Relaxed structures from a DFT study of Os on Ga's site in InGaZnO4 (P2/m)

They can include metastable forms and reference structures, such as a clean host or a free molecule. Learned potentials proposed many of the starting structures, and made any amorphous part.

A periodic cell (Ga23In24O96OsZn24, charge +1), relaxed in DD-r2SCAN (24.7% exact exchange):
168
Lattice="-9.4467 3.2725 -8.5453 -1.9887 -9.8174 8.5453 -7.7065 6.545 8.5453" pbc="T T T"
O -11.385 4.915 -5.382
O -8.56 3.275 -5.266
In -7.582 1.637 -4.264
In -10.432 -0.014 -4.225
In -10.432 3.286 -4.228
O -6.602 -0.003 -3.276
O -12.332 3.282 -3.261
O -9.492 -1.649 -3.144
O -9.486 1.637 -3.14
Zn -12.37 0 -1.286
Zn -6.655 -0.001 -1.306
Zn -12.372 3.275 -1.288
Zn -6.649 3.272 -1.302
Zn -12.374 6.549 -1.299
Ga -9.499 -1.639 -1.212
Ga -9.495 1.635 -1.212
Ga -3.782 1.637 -1.234
Ga -9.499 4.913 -1.218
Ga -15.228 8.179 -1.228
O -10.407 -3.274 -1.023
O -10.401 -0.002 -1.033
O -4.678 -0.009 -1.003
O -10.401 3.274 -1.028
O -7.664 -1.637 -0.916
O -13.389 1.638 -0.924
O -7.661 1.635 -0.914
O -13.393 4.913 -0.916
O -9.484 -4.895 0.927
O -9.486 -1.632 0.921
O -3.756 -1.633 0.917
O -9.486 1.633 0.918
O -3.777 1.644 0.933
O -15.203 4.892 0.926
O -9.485 4.909 0.923
O -15.209 8.179 0.933
O -6.753 -3.269 1.031
O -12.466 -3.248 1.035
O -12.467 0.007 1.025
O -6.753 -0.001 1.031
O -12.47 3.27 1.027
O -6.75 3.27 1.029
O -12.475 6.546 1.031
O -1.029 0.046 1.05
Ga -7.653 -4.906 1.229
Ga -13.376 -1.617 1.233
Ga -7.658 -1.634 1.231
Os -1.911 -1.638 1.187
Ga -13.374 1.637 1.224
Ga -7.656 1.639 1.222
Ga -13.369 4.905 1.219
Zn -10.446 -6.531 1.321
Zn -10.501 -3.261 1.312
Zn -4.816 -3.316 1.317
Zn -10.504 0.001 1.306
Zn -4.818 0.048 1.318
Zn -10.503 3.27 1.285
Zn -16.162 6.527 1.324
O -13.376 4.908 3.15
O -7.65 4.906 3.145
O -7.652 -4.905 3.155
O -13.375 -1.63 3.16
O -7.655 -1.633 3.158
O -1.912 -1.637 3.216
O -13.377 1.631 3.154
O -7.653 1.634 3.152
O -13.378 8.189 3.152
O -10.544 -3.27 3.281
O -4.814 -3.261 3.275
O -10.547 -0.002 3.277
O -4.815 -0.007 3.277
O -16.261 3.268 3.287
O -10.544 3.265 3.258
O -4.821 3.273 3.279
O -16.264 6.542 3.283
O -10.546 6.55 3.258
In -12.434 3.265 4.245
In -9.567 4.908 4.217
In -12.435 6.551 4.242
In -6.714 -6.543 4.277
In -9.568 -4.903 4.276
In -3.856 -4.911 4.284
In -12.43 -3.262 4.282
In -6.712 -3.27 4.275
In -15.29 -1.635 4.279
In -9.572 -1.634 4.279
In -3.857 -1.635 4.312
In -12.432 0.002 4.28
In -6.714 0 4.277
In -15.289 1.633 4.281
In -9.573 1.634 4.257
In -3.855 1.64 4.285
In -6.712 3.271 4.261
In -15.286 4.903 4.281
O -2.888 -6.557 5.276
O -8.601 -6.543 5.271
O -14.319 -3.268 5.277
O -8.599 -3.269 5.271
O -2.885 -3.281 5.284
O -14.319 0 5.279
O -8.605 0.009 5.273
O -14.306 3.27 5.274
O -8.61 3.281 5.253
O -5.768 -8.193 5.39
O -11.483 -4.898 5.399
O -5.77 -4.906 5.388
O -11.488 -1.63 5.395
O -5.774 -1.634 5.393
O -17.211 1.623 5.399
O -11.484 1.649 5.393
O -5.777 1.64 5.392
O -11.479 4.908 5.36
Zn -2.925 -6.54 7.246
Zn -8.639 -3.273 7.243
Zn -14.362 0 7.249
Zn -8.642 -0.006 7.243
Zn -8.633 3.243 7.196
Zn -14.363 3.271 7.242
Ga -11.512 4.909 7.239
Zn -8.634 6.571 7.197
Ga -5.771 -4.907 7.32
Ga -11.489 -1.633 7.322
Ga -5.775 -1.638 7.326
Ga -17.209 1.638 7.324
Ga -11.488 1.637 7.313
Ga -5.776 1.631 7.32
O -6.669 -6.548 7.514
O -12.395 -3.269 7.524
O -6.674 -3.274 7.516
O -18.123 0 7.546
O -12.391 0.006 7.521
O -6.679 -0.001 7.518
O -12.385 3.282 7.546
O -6.688 3.269 7.542
O -9.655 -4.91 7.628
O -3.942 -4.91 7.626
O -15.388 -1.634 7.632
O -9.658 -1.639 7.627
O -15.378 1.638 7.631
O -9.666 4.907 7.65
O -3.941 -8.186 7.653
O -9.658 1.639 7.654
O -5.758 -4.907 9.468
O -11.474 -1.634 9.468
O -5.757 -1.641 9.466
O -11.482 1.631 9.481
O -8.736 -3.279 9.575
O -14.462 0.002 9.571
O -8.734 -0.025 9.581
O -8.733 3.224 9.6
Ga -3.95 -8.111 9.797
Ga -9.64 -4.912 9.757
Zn -12.494 -3.271 9.828
Ga -9.644 -1.656 9.772
Ga -15.359 -1.635 9.767
Zn -12.502 -0.013 9.849
Ga -9.666 1.565 9.799
Zn -6.782 -6.528 9.851
Zn -6.773 -3.273 9.851
Zn -6.77 -0.014 9.86
O -9.646 -1.642 11.703
O -9.644 1.627 11.712
O -6.811 -3.274 11.825
O -12.535 0.004 11.822
In -8.701 -3.277 12.808
In -11.563 -1.636 12.804
In -8.701 -0.011 12.832
O -10.6 -3.286 13.8
O -7.772 -4.911 13.941

A periodic cell (Ga23In24O96OsZn24, charge +3, net moment 2 μB), relaxed in r2SCAN:
168
Lattice="-9.5138 3.2959 -8.5977 -2.0024 -9.8877 8.5977 -7.7605 6.5918 8.5977" pbc="T T T"
O -11.451 4.922 -5.443
O -8.641 3.296 -5.309
In -7.629 1.647 -4.285
In -10.479 -0.049 -4.181
In -10.483 3.341 -4.196
O -6.63 -0.006 -3.282
O -12.411 3.287 -3.298
O -9.562 1.65 -3.174
O -9.542 -1.691 -3.147
Zn -12.459 0 -1.285
Zn -6.703 -0.005 -1.304
Zn -12.462 3.296 -1.292
Zn -6.694 3.296 -1.308
Zn -12.46 6.594 -1.311
Ga -9.566 -1.655 -1.195
Ga -9.566 1.644 -1.211
Ga -3.802 1.635 -1.219
Ga -9.564 4.957 -1.214
Ga -15.339 8.233 -1.226
O -10.48 -0.004 -1.079
O -10.48 3.301 -1.06
O -10.489 -3.302 -1.01
O -13.484 1.65 -0.955
O -7.713 -1.649 -0.907
O -4.682 -0.06 -0.918
O -7.712 1.645 -0.932
O -13.486 4.948 -0.926
O -9.555 -4.919 0.938
O -9.566 -1.627 0.92
O -9.566 1.639 0.902
O -3.826 1.674 0.94
O -15.307 4.908 0.931
O -9.554 4.936 0.924
O -6.813 -3.288 1.037
O -12.548 -3.248 1.038
O -12.545 0.015 1.01
O -6.815 0.008 1.027
O -12.552 3.285 1.021
O -6.794 3.288 1.022
O -12.556 6.584 1.038
O -15.298 8.231 0.952
O -1.065 -0.072 1.123
Ga -7.708 -4.945 1.239
Ga -13.471 -1.606 1.248
Ga -7.726 -1.637 1.246
O -3.72 -1.638 1.198
Ga -13.466 1.646 1.236
Ga -7.725 1.661 1.224
Ga -13.453 4.93 1.215
Zn -10.438 -6.58 1.348
Zn -4.904 -3.404 1.349
Zn -10.572 -3.269 1.323
Os -1.943 -1.649 1.26
Zn -10.586 0.007 1.332
Zn -10.58 3.289 1.27
Zn -4.912 0.124 1.351
Zn -16.189 6.563 1.36
O -7.691 4.939 3.145
O -7.706 -4.945 3.175
O -13.469 -1.633 3.183
O -7.718 -1.633 3.181
O -1.909 -1.649 3.167
O -13.47 1.632 3.179
O -7.716 1.652 3.168
O -13.475 4.938 3.162
O -10.618 6.61 3.249
O -13.469 8.257 3.172
O -10.617 -3.286 3.294
O -4.85 -3.277 3.298
O -10.632 0.007 3.305
O -4.858 -0.007 3.302
O -16.363 3.281 3.321
O -10.621 3.279 3.252
O -4.849 3.296 3.295
O -16.39 6.58 3.304
In -12.522 3.278 4.239
In -9.626 4.945 4.168
In -12.522 6.605 4.23
In -6.759 -6.59 4.329
In -9.631 -4.928 4.3
In -3.886 -4.948 4.323
In -12.512 -3.271 4.302
In -6.777 -3.293 4.308
In -15.393 -1.648 4.317
In -9.645 -1.636 4.321
In -12.518 0.008 4.337
In -6.784 0.011 4.321
In -15.392 1.636 4.334
In -9.646 1.652 4.278
In -3.888 1.653 4.316
In -6.757 3.297 4.275
In -15.377 4.924 4.327
In -3.94 -1.646 4.392
O -8.671 -6.588 5.307
O -2.905 -6.607 5.32
O -14.41 -3.308 5.307
O -8.668 -3.285 5.314
O -2.897 -3.284 5.301
O -14.417 -0.006 5.337
O -8.684 0.034 5.334
O -14.377 3.287 5.337
O -8.682 3.329 5.276
O -11.541 4.944 5.347
O -11.555 -4.908 5.438
O -5.81 -4.936 5.425
O -11.57 -1.636 5.442
O -5.844 -1.64 5.438
O -5.826 1.663 5.437
O -5.792 -8.281 5.454
O -17.339 1.612 5.454
O -11.55 1.696 5.467
Zn -8.681 3.261 7.187
Ga -11.601 4.945 7.18
Zn -8.679 6.621 7.185
Zn -2.942 -6.586 7.301
Zn -8.697 -3.291 7.292
Zn -14.459 0.001 7.311
Zn -8.7 -0.001 7.308
Zn -14.464 3.298 7.307
Ga -5.811 -4.942 7.371
Ga -5.825 -1.652 7.392
Ga -11.567 -1.636 7.377
Ga -17.335 1.649 7.384
Ga -5.823 1.637 7.376
Ga -11.561 1.666 7.388
O -6.711 -6.606 7.557
O -12.488 -3.285 7.585
O -6.728 -3.301 7.569
O -12.471 0.025 7.581
O -6.736 -0.001 7.578
O -6.768 3.293 7.649
O -9.716 -4.942 7.679
O -3.962 -4.948 7.661
O -15.496 -1.652 7.683
O -9.719 -1.641 7.685
O -18.283 -0.01 7.657
O -15.485 1.651 7.693
O -12.439 3.361 7.695
O -3.938 -8.291 7.782
O -9.698 1.701 7.794
O -9.774 4.941 7.792
O -5.795 -4.939 9.517
O -5.792 -1.658 9.519
O -11.552 -1.643 9.527
O -8.783 -3.306 9.632
O -14.556 0.001 9.62
O -8.778 -0.04 9.649
O -11.58 1.63 9.558
O -8.82 3.365 9.733
Ga -9.702 -4.948 9.793
Ga -15.442 -1.652 9.822
Ga -9.707 -1.685 9.828
Ga -4.01 -8.102 9.858
Zn -6.845 -6.543 9.914
Zn -12.578 -3.296 9.86
Zn -6.816 -3.297 9.916
Zn -12.601 -0.038 9.921
Zn -6.804 -0.03 9.94
Ga -9.761 1.513 9.871
O -9.711 -1.655 11.776
O -9.692 1.661 11.771
O -6.848 -3.301 11.899
O -12.626 0.005 11.901
In -8.754 -3.307 12.873
In -11.642 -1.648 12.87
In -8.754 -0.03 12.921
O -10.682 -3.328 13.873
O -7.838 -4.952 14.044

A periodic cell (Ga23In24O96OsZn24, charge +2, net moment 1 μB), relaxed in r2SCAN:
168
Lattice="-9.5138 3.2959 -8.5977 -2.0024 -9.8877 8.5977 -7.7605 6.5918 8.5977" pbc="T T T"
O -11.462 4.947 -5.425
O -8.632 3.297 -5.315
In -7.633 1.648 -4.293
In -10.497 -0.026 -4.225
In -10.498 3.32 -4.232
O -6.645 -0.004 -3.286
O -12.416 3.297 -3.289
O -9.554 -1.67 -3.156
O -9.555 1.649 -3.167
Zn -12.46 0.002 -1.293
Zn -6.704 -0.003 -1.308
Zn -12.462 3.296 -1.296
Zn -6.696 3.296 -1.309
Zn -12.463 6.593 -1.303
Ga -9.569 -1.65 -1.208
Ga -9.565 1.646 -1.215
Ga -3.806 1.645 -1.226
Ga -9.566 4.95 -1.22
Ga -15.342 8.235 -1.226
O -10.482 -0.001 -1.052
O -10.489 -3.298 -1.02
O -4.706 -0.025 -0.964
O -10.481 3.298 -1.044
O -7.717 -1.648 -0.915
O -13.482 1.65 -0.937
O -7.712 1.646 -0.923
O -13.486 4.946 -0.923
O -9.553 -4.918 0.934
O -9.561 -1.635 0.921
O -9.559 1.642 0.914
O -3.823 1.668 0.938
O -15.308 4.912 0.935
O -9.556 4.939 0.924
O -15.309 8.234 0.947
O -12.55 -3.258 1.037
O -6.799 -3.287 1.034
O -3.715 -1.64 0.968
O -12.548 0.012 1.022
O -6.799 0 1.027
O -12.551 3.29 1.025
O -6.793 3.292 1.025
O -12.558 6.587 1.032
O -1.073 -0.005 1.125
Ga -7.703 -4.94 1.236
Ga -13.471 -1.614 1.244
Ga -7.718 -1.641 1.239
Os -1.88 -1.649 1.212
Ga -13.466 1.649 1.235
Ga -7.713 1.652 1.221
Ga -13.455 4.933 1.226
Zn -10.473 -6.574 1.331
Zn -4.862 -3.352 1.323
Zn -10.574 -3.273 1.323
Zn -10.582 0.005 1.317
Zn -4.868 0.067 1.327
Zn -10.578 3.29 1.281
Zn -16.227 6.564 1.339
O -7.707 -4.943 3.172
O -13.471 -1.637 3.182
O -7.715 -1.638 3.177
O -1.932 -1.648 3.198
O -13.468 1.641 3.18
O -7.709 1.646 3.164
O -13.468 4.941 3.172
O -7.7 4.94 3.15
O -13.468 8.248 3.174
O -10.62 -3.289 3.296
O -4.847 -3.282 3.281
O -10.627 0 3.295
O -4.853 -0.003 3.287
O -16.372 3.285 3.314
O -10.624 3.285 3.265
O -4.85 3.3 3.295
O -16.387 6.584 3.293
O -10.625 6.6 3.263
In -9.634 4.943 4.208
In -6.761 -6.59 4.317
In -9.635 -4.933 4.3
In -3.886 -4.947 4.316
In -12.515 -3.277 4.311
In -6.765 -3.291 4.299
In -15.395 -1.646 4.317
In -9.641 -1.641 4.314
In -3.903 -1.646 4.341
In -12.518 0.005 4.321
In -6.77 0.005 4.309
In -15.393 1.64 4.322
In -9.642 1.645 4.271
In -3.886 1.653 4.315
In -12.519 3.286 4.272
In -6.757 3.296 4.272
In -15.388 4.931 4.316
In -12.52 6.598 4.268
O -8.669 -6.589 5.306
O -2.912 -6.61 5.32
O -14.418 -3.298 5.316
O -8.662 -3.289 5.311
O -2.902 -3.295 5.309
O -14.418 -0.002 5.33
O -8.673 0.023 5.323
O -14.395 3.291 5.327
O -8.673 3.312 5.272
O -5.796 -8.263 5.443
O -11.56 -4.926 5.434
O -5.81 -4.936 5.422
O -11.568 -1.638 5.437
O -5.821 -1.642 5.427
O -17.337 1.619 5.448
O -5.823 1.66 5.433
O -11.542 4.943 5.4
O -11.551 1.674 5.451
Zn -8.681 3.258 7.192
Zn -8.681 6.625 7.194
Zn -2.947 -6.589 7.3
Zn -8.697 -3.293 7.289
Zn -14.462 0 7.306
Zn -8.702 -0.001 7.299
Zn -14.465 3.297 7.3
Ga -11.583 4.945 7.276
Ga -5.811 -4.939 7.368
Ga -5.817 -1.65 7.376
Ga -11.569 -1.643 7.374
Ga -5.819 1.636 7.372
Ga -17.333 1.652 7.381
Ga -11.565 1.654 7.378
O -6.716 -6.597 7.558
O -12.488 -3.29 7.579
O -6.726 -3.297 7.566
O -18.275 -0.003 7.643
O -12.477 0.013 7.579
O -6.733 -0.003 7.572
O -12.464 3.323 7.646
O -6.758 3.289 7.637
O -9.718 -4.943 7.677
O -3.964 -4.945 7.668
O -15.499 -1.649 7.683
O -9.721 -1.645 7.681
O -15.485 1.65 7.689
O -9.707 4.941 7.736
O -3.949 -8.276 7.754
O -9.706 1.684 7.76
O -5.798 -4.94 9.52
O -5.796 -1.655 9.524
O -11.555 -1.647 9.528
O -11.578 1.633 9.547
O -8.786 -3.305 9.63
O -14.56 0 9.622
O -8.783 -0.033 9.64
O -8.829 3.299 9.735
Ga -9.706 -4.948 9.801
Ga -15.453 -1.651 9.827
Ga -9.708 -1.678 9.826
Ga -4.006 -8.125 9.864
Zn -6.84 -6.556 9.912
Zn -12.581 -3.298 9.875
Zn -6.816 -3.297 9.911
Zn -12.599 -0.028 9.912
Zn -6.81 -0.026 9.932
Ga -9.759 1.533 9.871
O -9.711 -1.653 11.772
O -9.705 1.638 11.781
O -6.851 -3.301 11.896
O -12.626 0.005 11.892
In -8.756 -3.304 12.872
In -11.644 -1.647 12.868
In -8.76 -0.021 12.925
O -10.676 -3.316 13.871
O -7.839 -4.949 14.042
